Relaxed crystal structures

Er2Ti2O5S2 (I4/mmm), relaxed in r2SCAN:
{"group": "I4/mmm", "cell": {"a": 3.746, "c": 22.816}, "sites": [["Er", "4e", 0, 0, 0.3334], ["Ti", "4e", 0, 0, 0.0789], ["O", "2a", 0, 0, 0], ["O", "8g", 0, 0.5, 0.1004], ["S", "4e", 0, 0, 0.2053]]}
